Relaxed structures from a DFT study of an adlayer of Al(CH3) on Al-terminated Al3Ta(110)

They can include metastable forms and reference structures, such as a clean host or a free molecule. Learned potentials proposed many of the starting structures, and made any amorphous part.

A slab (Al67CH3Ta18), relaxed in rev-vdW-DF2 with the first 48 atoms held:
89
Lattice="10.8783 0 0 -2.7196 12.8247 0 0 0 27.5" pbc="T T F"
Al 1.36 2.138 6
Al 4.079 2.138 6
Al 6.799 2.138 6
Al 9.518 2.138 6
Al -1.36 6.412 6
Al 1.36 6.412 6
Al 4.079 6.412 6
Al 6.799 6.412 6
Al -1.36 10.687 6
Al 1.36 10.687 6
Al 4.079 10.687 6
Al 6.799 10.687 6
Al 0 0 7.36
Ta 2.72 0 7.36
Al 5.439 0 7.36
Ta 8.159 0 7.36
Ta 0 4.275 7.36
Al 2.72 4.275 7.36
Ta 5.439 4.275 7.36
Al 8.159 4.275 7.36
Al 0 8.55 7.36
Ta 2.72 8.55 7.36
Al 5.439 8.55 7.36
Ta 8.159 8.55 7.36
Al 1.36 2.138 8.72
Al 4.079 2.138 8.72
Al 6.799 2.138 8.72
Al 9.518 2.138 8.72
Al -1.36 6.412 8.72
Al 1.36 6.412 8.72
Al 4.079 6.412 8.72
Al 6.799 6.412 8.72
Al -1.36 10.687 8.72
Al 1.36 10.687 8.72
Al 4.079 10.687 8.72
Al 6.799 10.687 8.72
Ta 0 0 10.079
Al 2.72 0 10.079
Ta 5.439 0 10.079
Al 8.159 0 10.079
Al 0 4.275 10.079
Ta 2.72 4.275 10.079
Al 5.439 4.275 10.079
Ta 8.159 4.275 10.079
Ta 0 8.55 10.079
Al 2.72 8.55 10.079
Ta 5.439 8.55 10.079
Al 8.159 8.55 10.079
Al 1.359 2.132 11.413
Al 6.794 2.143 11.443
Al 9.518 2.132 11.414
Al -1.359 6.41 11.413
Al 1.359 6.41 11.413
Al 4.079 6.416 11.399
Al 6.798 6.417 11.399
Al -1.36 10.685 11.411
Al 1.356 10.684 11.409
Al 4.08 10.687 11.411
Al 6.799 10.689 11.412
Al 4.086 2.142 11.45
Ta 0.001 4.269 12.79
Ta 5.441 4.315 12.774
Ta 2.714 8.557 12.787
Ta 8.163 8.558 12.788
Ta -0.01 12.808 12.769
Ta 5.443 12.817 12.772
Al 2.715 4.251 12.989
Al 8.165 4.257 12.986
Al -0.001 8.547 13.01
Al 5.44 8.567 13.01
Al 2.718 12.803 12.976
Al 8.155 12.819 13.007
Al 4.055 6.455 14.019
Al 6.825 6.451 14.018
Al -1.359 10.686 14.05
Al 4.05 2.007 14.145
Al 6.81 2.035 14.13
Al 1.349 2.122 14.066
Al 9.522 2.126 14.065
Al -1.355 6.408 14.053
Al 1.355 6.409 14.052
Al 1.354 10.686 14.052
Al 4.082 10.688 14.054
Al 6.795 10.688 14.055
Al 5.374 4.035 15.382
C 5.339 4.434 17.306
H 4.388 4.923 17.575
H 6.155 5.124 17.574
H 5.441 3.525 17.915

A slab (Al67CH3Ta18), relaxed in rev-vdW-DF2 with the first 48 atoms held:
89
Lattice="10.8783 0 0 -2.7196 12.8247 0 0 0 27.5" pbc="T T F"
Al 1.36 2.138 6
Al 4.079 2.138 6
Al 6.799 2.138 6
Al 9.518 2.138 6
Al -1.36 6.412 6
Al 1.36 6.412 6
Al 4.079 6.412 6
Al 6.799 6.412 6
Al -1.36 10.687 6
Al 1.36 10.687 6
Al 4.079 10.687 6
Al 6.799 10.687 6
Al 0 0 7.36
Ta 2.72 0 7.36
Al 5.439 0 7.36
Ta 8.159 0 7.36
Ta 0 4.275 7.36
Al 2.72 4.275 7.36
Ta 5.439 4.275 7.36
Al 8.159 4.275 7.36
Al 0 8.55 7.36
Ta 2.72 8.55 7.36
Al 5.439 8.55 7.36
Ta 8.159 8.55 7.36
Al 1.36 2.138 8.72
Al 4.079 2.138 8.72
Al 6.799 2.138 8.72
Al 9.518 2.138 8.72
Al -1.36 6.412 8.72
Al 1.36 6.412 8.72
Al 4.079 6.412 8.72
Al 6.799 6.412 8.72
Al -1.36 10.687 8.72
Al 1.36 10.687 8.72
Al 4.079 10.687 8.72
Al 6.799 10.687 8.72
Ta 0 0 10.079
Al 2.72 0 10.079
Ta 5.439 0 10.079
Al 8.159 0 10.079
Al 0 4.275 10.079
Ta 2.72 4.275 10.079
Al 5.439 4.275 10.079
Ta 8.159 4.275 10.079
Ta 0 8.55 10.079
Al 2.72 8.55 10.079
Ta 5.439 8.55 10.079
Al 8.159 8.55 10.079
Al 1.359 2.132 11.414
Al 4.086 2.142 11.447
Al 6.794 2.142 11.446
Al 9.518 2.131 11.414
Al -1.358 6.41 11.413
Al 1.359 6.41 11.413
Al 4.08 6.417 11.399
Al 6.798 6.416 11.399
Al -1.36 10.685 11.411
Al 1.356 10.684 11.409
Al 4.081 10.687 11.411
Al 6.8 10.689 11.412
Ta 0.001 4.269 12.79
Ta 5.438 4.315 12.774
Ta 2.714 8.557 12.787
Ta 8.164 8.557 12.788
Ta -0.007 12.81 12.772
Ta 5.446 12.814 12.769
Al 2.714 4.254 12.987
Al 8.164 4.254 12.987
Al -0.001 8.547 13.01
Al 5.439 8.567 13.01
Al 2.72 12.802 12.975
Al 8.158 12.819 13.007
Al 4.055 6.452 14.02
Al 6.825 6.453 14.018
Al 4.06 2.022 14.136
Al 6.82 2.019 14.138
Al 1.354 2.124 14.066
Al 9.527 2.124 14.065
Al -1.356 6.407 14.053
Al 1.355 6.409 14.052
Al -1.358 10.685 14.051
Al 1.355 10.686 14.052
Al 4.084 10.688 14.054
Al 6.796 10.688 14.055
Al 5.45 4.033 15.383
C 5.469 4.426 17.309
H 6.382 4.982 17.575
H 4.606 5.053 17.584
H 5.436 3.51 17.914

A slab (Al67CH3Ta18), relaxed in rev-vdW-DF2 with the first 48 atoms held:
89
Lattice="10.8783 0 0 -2.7196 12.8247 0 0 0 27.5" pbc="T T F"
Al 1.36 2.138 6
Al 4.079 2.138 6
Al 6.799 2.138 6
Al 9.518 2.138 6
Al -1.36 6.412 6
Al 1.36 6.412 6
Al 4.079 6.412 6
Al 6.799 6.412 6
Al -1.36 10.687 6
Al 1.36 10.687 6
Al 4.079 10.687 6
Al 6.799 10.687 6
Al 0 0 7.36
Ta 2.72 0 7.36
Al 5.439 0 7.36
Ta 8.159 0 7.36
Ta 0 4.275 7.36
Al 2.72 4.275 7.36
Ta 5.439 4.275 7.36
Al 8.159 4.275 7.36
Al 0 8.55 7.36
Ta 2.72 8.55 7.36
Al 5.439 8.55 7.36
Ta 8.159 8.55 7.36
Al 1.36 2.138 8.72
Al 4.079 2.138 8.72
Al 6.799 2.138 8.72
Al 9.518 2.138 8.72
Al -1.36 6.412 8.72
Al 1.36 6.412 8.72
Al 4.079 6.412 8.72
Al 6.799 6.412 8.72
Al -1.36 10.687 8.72
Al 1.36 10.687 8.72
Al 4.079 10.687 8.72
Al 6.799 10.687 8.72
Ta 0 0 10.079
Al 2.72 0 10.079
Ta 5.439 0 10.079
Al 8.159 0 10.079
Al 0 4.275 10.079
Ta 2.72 4.275 10.079
Al 5.439 4.275 10.079
Ta 8.159 4.275 10.079
Ta 0 8.55 10.079
Al 2.72 8.55 10.079
Ta 5.439 8.55 10.079
Al 8.159 8.55 10.079
Al 1.353 2.13 11.421
Al 4.087 2.13 11.422
Al 6.802 2.143 11.418
Al 9.517 2.143 11.418
Al 1.353 6.42 11.421
Al 4.087 6.42 11.422
Al 6.801 6.407 11.418
Al 9.516 6.407 11.418
Al -1.359 10.687 11.415
Al 1.36 10.687 11.418
Al 4.079 10.687 11.415
Al 6.799 10.687 11.414
Al 2.722 4.275 12.716
Ta 0.008 4.274 12.821
Ta 5.434 4.276 12.818
Ta 2.72 8.553 12.779
Ta 8.158 8.551 12.789
Ta -0.001 12.822 12.779
Ta 5.439 12.823 12.788
Al 8.159 4.275 13.043
Al -0.005 8.57 13.003
Al 5.443 8.566 13.005
Al 2.723 12.807 13.005
Al 8.154 12.806 13.003
Al 1.375 2.101 14.086
Al 4.064 2.106 14.087
Al 6.807 2.124 14.063
Al 9.506 2.123 14.061
Al 1.373 6.449 14.083
Al 4.061 6.444 14.089
Al 6.809 6.425 14.061
Al 9.509 6.426 14.063
Al -1.355 10.69 14.061
Al 1.359 10.688 14.067
Al 4.074 10.684 14.061
Al 6.798 10.687 14.059
Al 2.697 4.273 15.286
C 2.716 4.286 17.267
H 3.731 4.524 17.621
H 2.424 3.306 17.67
H 2.025 5.051 17.651

A slab (Al70C4H12Ta18), relaxed in rev-vdW-DF2 with the first 48 atoms held:
104
Lattice="10.8783 0 0 -2.7196 12.8247 0 0 0 27.5" pbc="T T F"
Al 1.36 2.138 6
Al 4.079 2.138 6
Al 6.799 2.138 6
Al 9.518 2.138 6
Al -1.36 6.412 6
Al 1.36 6.412 6
Al 4.079 6.412 6
Al 6.799 6.412 6
Al -1.36 10.687 6
Al 1.36 10.687 6
Al 4.079 10.687 6
Al 6.799 10.687 6
Al 0 0 7.36
Ta 2.72 0 7.36
Al 5.439 0 7.36
Ta 8.159 0 7.36
Ta 0 4.275 7.36
Al 2.72 4.275 7.36
Ta 5.439 4.275 7.36
Al 8.159 4.275 7.36
Al 0 8.55 7.36
Ta 2.72 8.55 7.36
Al 5.439 8.55 7.36
Ta 8.159 8.55 7.36
Al 1.36 2.138 8.72
Al 4.079 2.138 8.72
Al 6.799 2.138 8.72
Al 9.518 2.138 8.72
Al -1.36 6.412 8.72
Al 1.36 6.412 8.72
Al 4.079 6.412 8.72
Al 6.799 6.412 8.72
Al -1.36 10.687 8.72
Al 1.36 10.687 8.72
Al 4.079 10.687 8.72
Al 6.799 10.687 8.72
Ta 0 0 10.079
Al 2.72 0 10.079
Ta 5.439 0 10.079
Al 8.159 0 10.079
Al 0 4.275 10.079
Ta 2.72 4.275 10.079
Al 5.439 4.275 10.079
Ta 8.159 4.275 10.079
Ta 0 8.55 10.079
Al 2.72 8.55 10.079
Ta 5.439 8.55 10.079
Al 8.159 8.55 10.079
Al 1.363 2.142 11.419
Al 4.085 2.142 11.416
Al 9.521 2.133 11.415
Al 1.359 6.411 11.415
Al 4.066 6.416 11.433
Al 6.784 6.408 11.438
Al 9.51 6.41 11.421
Al -1.361 10.683 11.421
Al 1.362 10.695 11.411
Al 4.071 10.69 11.441
Al 6.798 10.684 11.417
Al 6.786 2.129 11.45
Ta 5.408 4.294 12.732
Ta 2.68 8.561 12.718
Ta 2.731 0.006 12.802
Al 8.128 4.222 12.82
Ta -0.009 4.27 12.801
Ta 8.14 8.536 12.804
Al 5.39 8.557 12.826
Ta 5.456 12.815 12.788
Al 2.702 4.287 13.02
Al -0.018 8.572 12.989
Al -2.696 12.814 13.007
Al 2.739 12.819 13.069
Al 1.362 10.688 14.05
Al 1.377 2.13 14.073
Al 4.105 2.147 14.056
Al 9.54 2.079 14.073
Al -1.335 6.444 14.082
Al 1.371 6.432 14.058
Al 4.133 6.441 14.141
Al -1.354 10.686 14.078
Al 6.818 10.717 14.079
Al 6.87 2.122 14.205
Al 6.88 6.309 14.158
Al 4.143 10.668 14.172
Al 5.714 4.219 15.506
Al 3.065 8.523 15.506
Al 8.412 4.261 15.667
Al 5.762 8.482 15.665
H -0.18 4.33 16.915
H 3.548 4.316 16.941
H 0.878 8.511 16.911
H 8.014 8.293 16.962
C 4.626 4.287 17.166
C 9.644 4.269 17.225
C 1.954 8.514 17.151
C 6.97 8.494 17.245
H 4.823 3.404 17.794
H 9.51 3.357 17.828
H 4.874 5.182 17.758
H 2.17 7.621 17.759
H 2.162 9.4 17.771
H 6.931 9.472 17.753
H 9.422 5.136 17.87
H 6.649 7.725 17.967

A slab (Al70C4H12Ta18), relaxed in rev-vdW-DF2 with the first 48 atoms held:
104
Lattice="10.8783 0 0 -2.7196 12.8247 0 0 0 27.5" pbc="T T F"
Al 1.36 2.138 6
Al 4.079 2.138 6
Al 6.799 2.138 6
Al 9.518 2.138 6
Al -1.36 6.412 6
Al 1.36 6.412 6
Al 4.079 6.412 6
Al 6.799 6.412 6
Al -1.36 10.687 6
Al 1.36 10.687 6
Al 4.079 10.687 6
Al 6.799 10.687 6
Al 0 0 7.36
Ta 2.72 0 7.36
Al 5.439 0 7.36
Ta 8.159 0 7.36
Ta 0 4.275 7.36
Al 2.72 4.275 7.36
Ta 5.439 4.275 7.36
Al 8.159 4.275 7.36
Al 0 8.55 7.36
Ta 2.72 8.55 7.36
Al 5.439 8.55 7.36
Ta 8.159 8.55 7.36
Al 1.36 2.138 8.72
Al 4.079 2.138 8.72
Al 6.799 2.138 8.72
Al 9.518 2.138 8.72
Al -1.36 6.412 8.72
Al 1.36 6.412 8.72
Al 4.079 6.412 8.72
Al 6.799 6.412 8.72
Al -1.36 10.687 8.72
Al 1.36 10.687 8.72
Al 4.079 10.687 8.72
Al 6.799 10.687 8.72
Ta 0 0 10.079
Al 2.72 0 10.079
Ta 5.439 0 10.079
Al 8.159 0 10.079
Al 0 4.275 10.079
Ta 2.72 4.275 10.079
Al 5.439 4.275 10.079
Ta 8.159 4.275 10.079
Ta 0 8.55 10.079
Al 2.72 8.55 10.079
Ta 5.439 8.55 10.079
Al 8.159 8.55 10.079
Al 1.36 2.138 11.446
Al 4.075 2.139 11.409
Al 6.799 2.138 11.42
Al 9.523 2.136 11.409
Al -1.36 6.415 11.418
Al 1.343 6.415 11.449
Al 4.073 6.41 11.416
Al 6.796 6.412 11.421
Al -1.343 10.684 11.449
Al 1.36 10.685 11.418
Al 4.083 10.688 11.421
Al 6.805 10.689 11.416
Ta 2.76 0.022 12.74
Ta -0.04 4.253 12.741
Al 2.677 4.289 12.828
Ta 5.418 4.281 12.799
Ta 2.722 8.537 12.793
Ta 8.157 8.563 12.793
Al -2.677 12.811 12.828
Ta 5.461 12.819 12.798
Al 8.124 4.299 13.001
Al 5.44 8.55 13.002
Al 2.755 12.801 13
Al 0 8.55 13.059
Al 4.102 2.108 14.043
Al 9.497 2.167 14.043
Al 6.799 2.138 14.075
Al -1.356 6.418 14.063
Al 6.816 6.435 14.08
Al 4.102 6.454 14.074
Al 6.778 10.646 14.075
Al 1.357 10.682 14.064
Al 4.063 10.665 14.08
Al 1.36 2.137 14.224
Al 1.421 6.406 14.196
Al -1.419 10.694 14.197
Al 0.294 4.322 15.503
Al -0.287 12.778 15.503
Al 10.607 0.017 15.669
Al 2.998 4.26 15.669
H 8.331 0.112 16.93
H 5.271 4.14 16.933
H 4.577 0.18 16.957
H 9.033 4.093 16.967
C 3.502 0.068 17.171
C -0.769 4.212 17.175
C 4.223 4.29 17.233
C 6.662 12.818 17.234
H 3.184 0.926 17.783
H -0.444 3.36 17.792
H -0.637 5.127 17.773
H 4.149 5.253 17.764
H 6.76 11.869 17.786
H 0.648 11.983 17.776
H 9.637 0.813 17.925
H 3.949 3.492 17.942

A slab (Al70C4H12Ta18), relaxed in rev-vdW-DF2 with the first 48 atoms held:
104
Lattice="10.8783 0 0 -2.7196 12.8247 0 0 0 27.5" pbc="T T F"
Al 1.36 2.138 6
Al 4.079 2.138 6
Al 6.799 2.138 6
Al 9.518 2.138 6
Al -1.36 6.412 6
Al 1.36 6.412 6
Al 4.079 6.412 6
Al 6.799 6.412 6
Al -1.36 10.687 6
Al 1.36 10.687 6
Al 4.079 10.687 6
Al 6.799 10.687 6
Al 0 0 7.36
Ta 2.72 0 7.36
Al 5.439 0 7.36
Ta 8.159 0 7.36
Ta 0 4.275 7.36
Al 2.72 4.275 7.36
Ta 5.439 4.275 7.36
Al 8.159 4.275 7.36
Al 0 8.55 7.36
Ta 2.72 8.55 7.36
Al 5.439 8.55 7.36
Ta 8.159 8.55 7.36
Al 1.36 2.138 8.72
Al 4.079 2.138 8.72
Al 6.799 2.138 8.72
Al 9.518 2.138 8.72
Al -1.36 6.412 8.72
Al 1.36 6.412 8.72
Al 4.079 6.412 8.72
Al 6.799 6.412 8.72
Al -1.36 10.687 8.72
Al 1.36 10.687 8.72
Al 4.079 10.687 8.72
Al 6.799 10.687 8.72
Ta 0 0 10.079
Al 2.72 0 10.079
Ta 5.439 0 10.079
Al 8.159 0 10.079
Al 0 4.275 10.079
Ta 2.72 4.275 10.079
Al 5.439 4.275 10.079
Ta 8.159 4.275 10.079
Ta 0 8.55 10.079
Al 2.72 8.55 10.079
Ta 5.439 8.55 10.079
Al 8.159 8.55 10.079
Al 4.079 2.138 11.406
Al 9.518 2.137 11.414
Al 1.345 6.415 11.444
Al 4.073 6.415 11.417
Al 6.793 6.411 11.419
Al 9.514 6.412 11.407
Al -1.354 10.689 11.419
Al 1.366 10.685 11.418
Al 4.094 10.685 11.444
Al 6.803 10.688 11.407
Al 1.351 2.14 11.454
Al 6.808 2.135 11.454
Ta -0.049 4.287 12.715
Ta 5.487 12.812 12.715
Ta 2.748 0.006 12.795
Al 2.658 4.297 12.826
Ta 5.41 4.27 12.796
Ta 8.159 8.55 12.804
Ta 2.72 8.55 12.785
Al 2.781 12.804 12.826
Al 0.032 0.016 13.018
Al 8.126 4.259 13.018
Al 0 8.52 13.042
Al 5.439 8.58 13.042
Al 4.079 2.138 14.049
Al 9.507 6.401 14.042
Al 6.811 10.699 14.042
Al 9.518 2.137 14.054
Al 6.793 6.412 14.073
Al 4.087 6.454 14.074
Al 1.352 10.646 14.076
Al -1.353 10.688 14.073
Al 6.755 2.117 14.205
Al 1.403 2.159 14.205
Al 1.417 6.393 14.174
Al 4.022 10.708 14.173
Al 7.882 0.018 15.506
Al 0.275 4.259 15.506
Al 5.193 0.01 15.673
Al 2.964 4.27 15.673
H 10.085 0.025 16.882
H 2.926 0.318 16.923
H 8.953 4.252 16.884
H 5.197 3.851 16.954
C -0.854 4.287 17.139
C 6.294 12.813 17.137
C 3.956 0.079 17.226
C 4.199 4.225 17.229
H -0.67 5.197 17.73
H 4.316 5.236 17.652
H 1.227 11.933 17.748
H 6.113 11.901 17.727
H 8.787 0.854 17.779
H -0.627 3.42 17.778
H 4.297 0.846 17.942
H 3.784 3.574 18.016

A slab (Al70C4H12Ta18), relaxed in rev-vdW-DF2 with the first 48 atoms held:
104
Lattice="10.8783 0 0 -2.7196 12.8247 0 0 0 27.5" pbc="T T F"
Al 1.36 2.138 6
Al 4.079 2.138 6
Al 6.799 2.138 6
Al 9.518 2.138 6
Al -1.36 6.412 6
Al 1.36 6.412 6
Al 4.079 6.412 6
Al 6.799 6.412 6
Al -1.36 10.687 6
Al 1.36 10.687 6
Al 4.079 10.687 6
Al 6.799 10.687 6
Al 0 0 7.36
Ta 2.72 0 7.36
Al 5.439 0 7.36
Ta 8.159 0 7.36
Ta 0 4.275 7.36
Al 2.72 4.275 7.36
Ta 5.439 4.275 7.36
Al 8.159 4.275 7.36
Al 0 8.55 7.36
Ta 2.72 8.55 7.36
Al 5.439 8.55 7.36
Ta 8.159 8.55 7.36
Al 1.36 2.138 8.72
Al 4.079 2.138 8.72
Al 6.799 2.138 8.72
Al 9.518 2.138 8.72
Al -1.36 6.412 8.72
Al 1.36 6.412 8.72
Al 4.079 6.412 8.72
Al 6.799 6.412 8.72
Al -1.36 10.687 8.72
Al 1.36 10.687 8.72
Al 4.079 10.687 8.72
Al 6.799 10.687 8.72
Ta 0 0 10.079
Al 2.72 0 10.079
Ta 5.439 0 10.079
Al 8.159 0 10.079
Al 0 4.275 10.079
Ta 2.72 4.275 10.079
Al 5.439 4.275 10.079
Ta 8.159 4.275 10.079
Ta 0 8.55 10.079
Al 2.72 8.55 10.079
Ta 5.439 8.55 10.079
Al 8.159 8.55 10.079
Al 1.36 2.138 11.447
Al 4.075 2.139 11.409
Al 6.799 2.138 11.42
Al 9.523 2.136 11.409
Al -1.36 6.415 11.418
Al 1.343 6.415 11.449
Al 4.073 6.41 11.416
Al 6.796 6.412 11.421
Al -1.343 10.684 11.449
Al 1.36 10.685 11.418
Al 4.083 10.688 11.421
Al 6.805 10.689 11.416
Ta 2.76 0.022 12.74
Ta -0.041 4.253 12.74
Al 2.677 4.288 12.828
Ta 5.418 4.281 12.798
Ta 2.722 8.537 12.793
Ta 8.156 8.563 12.793
Al -2.677 12.811 12.828
Ta 5.46 12.819 12.798
Al 8.124 4.298 13
Al 5.439 8.55 13.003
Al 2.754 12.801 13
Al 0 8.55 13.059
Al 4.1 2.108 14.044
Al 9.497 2.167 14.043
Al 6.799 2.138 14.075
Al -1.357 6.418 14.062
Al 6.815 6.435 14.08
Al 4.101 6.453 14.074
Al 6.778 10.647 14.075
Al 1.357 10.682 14.063
Al 4.063 10.665 14.08
Al 1.359 2.138 14.227
Al 1.42 6.405 14.196
Al -1.419 10.695 14.196
Al 0.281 4.325 15.502
Al -0.283 12.777 15.502
Al 10.612 0.017 15.671
Al 2.984 4.26 15.671
H 4.594 0.149 16.939
H 8.343 0.153 16.942
H 9.004 4.112 16.939
H 5.245 4.078 16.951
C 3.518 0.059 17.162
C -0.801 4.224 17.162
C 4.205 4.295 17.238
C 6.67 12.816 17.238
H 4.18 5.283 17.725
H 3.223 0.928 17.771
H -0.491 3.371 17.785
H -0.671 5.14 17.76
H 6.737 11.85 17.763
H 0.652 11.981 17.775
H 9.675 0.783 17.95
H 3.886 3.545 17.98

A slab (Al72C6H18Ta18), relaxed in rev-vdW-DF2 with the first 48 atoms held:
114
Lattice="10.8783 0 0 -2.7196 12.8247 0 0 0 27.5" pbc="T T F"
Al 1.36 2.138 6
Al 4.079 2.138 6
Al 6.799 2.138 6
Al 9.518 2.138 6
Al -1.36 6.412 6
Al 1.36 6.412 6
Al 4.079 6.412 6
Al 6.799 6.412 6
Al -1.36 10.687 6
Al 1.36 10.687 6
Al 4.079 10.687 6
Al 6.799 10.687 6
Al 0 0 7.36
Ta 2.72 0 7.36
Al 5.439 0 7.36
Ta 8.159 0 7.36
Ta 0 4.275 7.36
Al 2.72 4.275 7.36
Ta 5.439 4.275 7.36
Al 8.159 4.275 7.36
Al 0 8.55 7.36
Ta 2.72 8.55 7.36
Al 5.439 8.55 7.36
Ta 8.159 8.55 7.36
Al 1.36 2.138 8.72
Al 4.079 2.138 8.72
Al 6.799 2.138 8.72
Al 9.518 2.138 8.72
Al -1.36 6.412 8.72
Al 1.36 6.412 8.72
Al 4.079 6.412 8.72
Al 6.799 6.412 8.72
Al -1.36 10.687 8.72
Al 1.36 10.687 8.72
Al 4.079 10.687 8.72
Al 6.799 10.687 8.72
Ta 0 0 10.079
Al 2.72 0 10.079
Ta 5.439 0 10.079
Al 8.159 0 10.079
Al 0 4.275 10.079
Ta 2.72 4.275 10.079
Al 5.439 4.275 10.079
Ta 8.159 4.275 10.079
Ta 0 8.55 10.079
Al 2.72 8.55 10.079
Ta 5.439 8.55 10.079
Al 8.159 8.55 10.079
Al 6.798 2.136 11.399
Al 9.525 2.134 11.414
Al -1.357 6.414 11.404
Al 6.798 6.412 11.4
Al -1.352 10.693 11.432
Al 1.36 10.689 11.401
Al 4.077 10.688 11.417
Al 6.799 10.69 11.413
Al 1.372 2.146 11.462
Al 4.082 2.145 11.468
Al 1.355 6.41 11.454
Al 4.079 6.405 11.453
Ta 2.741 -0.001 12.745
Ta 5.465 4.278 12.745
Al 0.027 0.005 12.83
Ta -0.012 4.262 12.762
Ta 2.716 8.566 12.763
Ta 8.153 8.566 12.786
Ta 5.451 12.81 12.794
Al 2.73 4.283 12.924
Al 5.457 0.02 13.023
Al 8.16 4.293 12.975
Al 5.429 8.528 13.012
Al -0.01 8.556 13.041
Al 6.798 2.163 14.026
Al 9.483 2.16 14.046
Al 6.821 6.414 14.023
Al 9.509 6.411 14.032
Al 1.361 10.688 14.017
Al -1.437 10.723 14.13
Al 4.054 10.667 14.062
Al 6.775 10.651 14.07
Al 4.08 2.107 14.22
Al 1.355 6.477 14.176
Al 4.098 6.455 14.176
Al 1.275 2.113 14.271
Al 2.402 0.022 15.508
Al 4.952 4.298 15.576
Al 0.461 4.383 15.592
Al 10.527 0.007 15.667
Al 2.707 2.999 16.443
Al 2.717 5.732 16.363
H 9.226 3.603 16.932
H 7.084 4.97 16.939
H 8.273 0.168 16.966
C -0.835 4.321 17.103
C 6.258 4.256 17.078
H 0.798 11.188 17.122
C 0.723 12.29 17.109
H 1.744 12.704 17.089
H 6.705 3.253 17.185
C 9.331 0.07 17.252
H 9.581 5.309 17.271
H 9.601 0.932 17.884
H 2.759 7.801 17.906
H 6.723 11.982 17.86
H -0.322 4.035 18.035
H 5.76 4.497 18.031
H 0.246 12.599 18.049
C 2.743 6.714 18.083
C 2.63 2.553 18.383
H 1.787 1.883 18.616
H 3.557 2.071 18.727
H 1.851 6.482 18.684
H 3.634 6.455 18.676
H 2.494 3.479 18.963

A slab (Al72C6H18Ta18), relaxed in rev-vdW-DF2 with the first 48 atoms held:
114
Lattice="10.8783 0 0 -2.7196 12.8247 0 0 0 27.5" pbc="T T F"
Al 1.36 2.138 6
Al 4.079 2.138 6
Al 6.799 2.138 6
Al 9.518 2.138 6
Al -1.36 6.412 6
Al 1.36 6.412 6
Al 4.079 6.412 6
Al 6.799 6.412 6
Al -1.36 10.687 6
Al 1.36 10.687 6
Al 4.079 10.687 6
Al 6.799 10.687 6
Al 0 0 7.36
Ta 2.72 0 7.36
Al 5.439 0 7.36
Ta 8.159 0 7.36
Ta 0 4.275 7.36
Al 2.72 4.275 7.36
Ta 5.439 4.275 7.36
Al 8.159 4.275 7.36
Al 0 8.55 7.36
Ta 2.72 8.55 7.36
Al 5.439 8.55 7.36
Ta 8.159 8.55 7.36
Al 1.36 2.138 8.72
Al 4.079 2.138 8.72
Al 6.799 2.138 8.72
Al 9.518 2.138 8.72
Al -1.36 6.412 8.72
Al 1.36 6.412 8.72
Al 4.079 6.412 8.72
Al 6.799 6.412 8.72
Al -1.36 10.687 8.72
Al 1.36 10.687 8.72
Al 4.079 10.687 8.72
Al 6.799 10.687 8.72
Ta 0 0 10.079
Al 2.72 0 10.079
Ta 5.439 0 10.079
Al 8.159 0 10.079
Al 0 4.275 10.079
Ta 2.72 4.275 10.079
Al 5.439 4.275 10.079
Ta 8.159 4.275 10.079
Ta 0 8.55 10.079
Al 2.72 8.55 10.079
Ta 5.439 8.55 10.079
Al 8.159 8.55 10.079
Al 6.795 2.137 11.399
Al 9.522 2.141 11.402
Al 6.799 6.417 11.402
Al 9.516 6.41 11.41
Al -1.362 10.696 11.417
Al 1.366 10.69 11.426
Al 4.081 10.678 11.416
Al 6.8 10.684 11.415
Al 1.362 2.141 11.456
Al 4.078 2.139 11.454
Al 1.371 6.403 11.454
Al 4.085 6.414 11.454
Ta 2.73 8.565 12.749
Ta -0.015 4.285 12.767
Ta 5.464 4.276 12.757
Al 0.013 8.541 12.756
Ta 8.166 8.559 12.8
Ta -0.002 12.815 12.805
Ta 5.439 12.821 12.79
Al 2.728 4.28 12.93
Al 5.45 0.009 13.023
Al 10.859 0.03 12.996
Al 8.155 4.269 12.973
Al 5.445 8.553 13.033
Al 6.829 2.146 14.027
Al 9.5 2.153 14.032
Al 6.795 6.402 14.027
Al 9.508 6.386 14.043
Al 1.346 10.61 14.092
Al -1.361 10.694 14.06
Al 4.075 10.674 14.064
Al 6.779 10.697 14.065
Al 1.329 2.165 14.217
Al 4.136 2.196 14.208
Al 1.336 6.498 14.208
Al 4.077 6.501 14.182
Al -0.266 8.546 15.4
Al 2.803 0.25 15.462
Al 0.447 4.369 15.577
Al 4.988 4.396 15.581
Al 2.723 5.706 16.364
Al 2.719 2.986 16.453
H 7.113 3.675 16.924
H 9.181 4.976 16.96
C -0.808 4.349 17.124
C 6.262 4.35 17.109
H 0.599 11.238 17.191
H 9.717 3.323 17.321
H 6.674 5.353 17.311
C 0.209 12.265 17.262
C -0.574 8.486 17.357
H -0.939 7.49 17.65
H -1.318 9.242 17.65
H -0.786 12.214 17.733
H 3.585 0.018 17.926
H 0.362 8.686 17.9
H 5.754 4.013 18.026
H -0.304 4.704 18.037
H 2.886 7.738 17.953
C 2.757 6.654 18.105
C 2.692 2.639 18.418
H 1.925 1.902 18.695
H 3.598 6.301 18.723
H 1.827 6.5 18.672
H 3.666 2.269 18.775
H 2.472 3.575 18.954
